Relaxed structures: P63/mmc SrAgP(10-12) on P42/mnm GeO2(100)

1 cell of SrAgP(10-12) on 4 of GeO2(100), with [1-210] along [010]; the film is strained by +2.5% and +0.1% in the plane and −0.7% along its normal. The learned potential PET-MAD placed the film on the substrate, for up to three pairs of terminations. DFT then relaxed up to 6 Å on each side of the interface, with the rest of the substrate held and the rest of the film rigid, and the same atoms of each slab alone.

The interface (16 Ag, 32 Ge, 64 O, 16 P and 16 Sr atoms), relaxed in r2SCAN+rVV10:
144
Lattice="0 4.3996 0 -11.5011 0 0 0 0 53.76" pbc="T T F"
O -8.627 1.603 7.264
O -5.751 1.603 7.264
O -2.876 1.603 7.264
O -0.001 1.603 7.264
Ge -10.064 2.125 8.236
Ge -7.189 2.125 8.236
Ge -4.314 2.125 8.236
Ge -1.438 2.125 8.236
O -8.626 3.203 9.007
O -5.75 3.203 9.007
O -2.875 3.203 9.007
O 0 3.203 9.007
O -10.064 0.923 9.621
O -7.188 0.923 9.621
O -4.313 0.923 9.621
O -1.438 0.923 9.621
Ge -8.626 0.002 10.435
Ge -5.75 0.002 10.435
Ge -2.875 0.002 10.435
Ge 0 0.002 10.435
O -10.063 3.545 11.279
O -7.188 3.545 11.279
O -4.312 3.545 11.279
O -1.437 3.545 11.279
O -8.626 1.345 11.787
O -5.751 1.345 11.787
O -2.875 1.345 11.787
O 0 1.345 11.787
Ge -10.063 2.2 12.638
Ge -7.188 2.2 12.638
Ge -4.313 2.2 12.638
Ge -1.438 2.2 12.638
O -8.626 3.055 13.493
O -5.751 3.055 13.493
O -2.875 3.055 13.493
O 0 3.055 13.493
O -10.063 0.856 13.982
O -7.188 0.856 13.982
O -4.313 0.856 13.982
O -1.438 0.856 13.982
Ge -8.626 0 14.838
Ge -5.751 0 14.838
Ge -2.875 0 14.838
Ge 0 0 14.838
O -10.063 3.544 15.693
O -7.188 3.544 15.693
O -4.313 3.544 15.693
O -1.438 3.544 15.693
O -8.626 1.344 16.182
O -5.751 1.344 16.182
O -2.875 1.344 16.182
O 0 1.344 16.182
Ge -10.063 2.2 17.037
Ge -7.188 2.2 17.037
Ge -4.313 2.2 17.037
Ge -1.438 2.2 17.037
O -8.626 3.055 17.893
O -5.751 3.055 17.893
O -2.875 3.055 17.893
O 0 3.055 17.893
O -10.063 0.856 18.381
O -7.188 0.856 18.381
O -4.313 0.856 18.381
O -1.438 0.856 18.381
Ge -8.626 0 19.237
Ge -5.751 0 19.237
Ge -2.875 0 19.237
Ge 0 0 19.237
O -10.05 3.536 20.068
O -7.192 3.545 20.083
O -4.323 3.526 20.076
O -1.438 3.521 20.07
O -8.626 1.339 20.584
O -5.733 1.327 20.628
O -2.877 1.306 20.615
O -0.017 1.314 20.618
Ge -10.074 2.198 21.384
Ge -7.18 2.202 21.396
Ge -4.257 2.22 21.49
Ge -1.499 2.23 21.49
O -11.479 3.133 22.173
O -5.771 3.112 22.247
O -8.625 3.113 22.252
O -2.893 3.117 22.306
O -10.054 1.016 22.846
O -7.209 1.003 22.837
O -4.34 1.026 22.974
O -1.401 1.042 22.962
Ge -0.038 4.338 23.488
Ge -5.747 4.356 23.523
Ge -8.661 4.363 23.574
Ge -2.858 0.266 24.231
O -1.315 3.585 24.515
O -10.118 3.779 24.549
O -7.222 3.91 24.64
O -4.554 3.827 24.768
P -2.519 1.101 26.415
Ag -8.492 3.073 26.568
Sr -0.15 3.224 26.653
Sr -5.881 0.874 26.756
Ag -3.466 3.245 27.219
P -8.998 0.922 27.467
Ag -10.948 0.998 29.084
P -5.17 3.193 29.091
Sr -2.756 1.006 29.58
Sr -8.486 3.178 29.65
Ag -6.063 0.993 29.997
P -0.312 3.195 30.002
P -7.764 0.995 31.891
Ag -2.018 3.194 31.895
Sr -11.083 0.994 32.359
Sr -5.333 3.193 32.357
P -2.902 0.996 32.823
Ag -8.65 3.195 32.82
Ag -4.661 0.995 34.673
P -10.408 3.195 34.67
Sr -7.976 0.993 35.136
Sr -2.225 3.194 35.137
Ag -11.293 0.995 35.599
P -5.546 3.195 35.602
P -1.55 0.995 37.448
Ag -7.305 3.194 37.452
Sr -4.869 0.994 37.916
Sr -10.62 3.193 37.914
P -8.189 0.996 38.38
Ag -2.436 3.195 38.377
Ag -9.948 0.995 40.23
P -4.193 3.195 40.227
Sr -1.762 0.993 40.693
Sr -7.512 3.194 40.694
Ag -5.079 0.995 41.156
P -10.832 3.195 41.159
P -6.882 0.998 42.995
Ag -1.058 3.192 42.971
Sr -10.114 0.995 43.422
Sr -4.379 3.193 43.469
P -1.878 0.996 43.953
Ag -7.673 3.196 44.013
Ag -3.674 0.997 45.886
P -9.512 3.2 45.854
Sr -1.356 3.198 46.11
Sr -6.774 0.995 46.329
P -4.651 3.199 46.504
Ag -10.094 1.004 46.55

The strained slab of P63/mmc SrAgP(10-12) alone (16 Ag, 16 P and 16 Sr atoms), relaxed in r2SCAN+rVV10:
48
Lattice="0 4.3996 0 -11.5011 0 0 0 0 33.6" pbc="T T F"
Ag -8.662 3.213 6.716
P -2.504 1.011 6.832
Sr -0.421 3.211 6.972
Sr -5.796 1.011 7.224
P -9.057 1.013 7.492
Ag -3.492 3.211 7.492
Ag -10.968 1.011 9.289
P -5.269 3.21 9.375
Sr -2.752 1.01 9.863
Sr -8.524 3.211 9.898
Ag -6.085 1.01 10.341
P -0.239 3.211 10.319
P -7.8 1.011 12.168
Ag -2.053 3.21 12.172
Sr -11.118 1.01 12.636
Sr -5.368 3.209 12.634
P -2.938 1.012 13.101
Ag -8.685 3.211 13.097
P -10.443 3.211 14.947
Ag -4.697 1.011 14.951
Sr -8.012 1.009 15.413
Sr -2.261 3.21 15.415
Ag -11.329 1.012 15.876
P -5.581 3.212 15.879
P -1.585 1.011 17.726
Ag -7.34 3.21 17.729
Sr -4.904 1.01 18.193
Sr -10.655 3.209 18.192
P -8.224 1.012 18.658
Ag -2.471 3.211 18.655
Ag -9.983 1.011 20.508
P -4.229 3.211 20.504
Sr -1.797 1.009 20.97
Sr -7.547 3.21 20.972
Ag -5.114 1.012 21.433
P -10.868 3.212 21.437
Ag -1.093 3.208 23.249
P -6.918 1.015 23.273
Sr -10.15 1.011 23.7
Sr -4.414 3.209 23.747
P -1.913 1.012 24.23
Ag -7.708 3.212 24.29
P -9.547 3.216 26.132
Ag -3.709 1.013 26.164
Sr -1.392 3.214 26.387
Sr -6.809 1.011 26.606
Ag -10.13 1.02 26.828
P -4.686 3.215 26.781
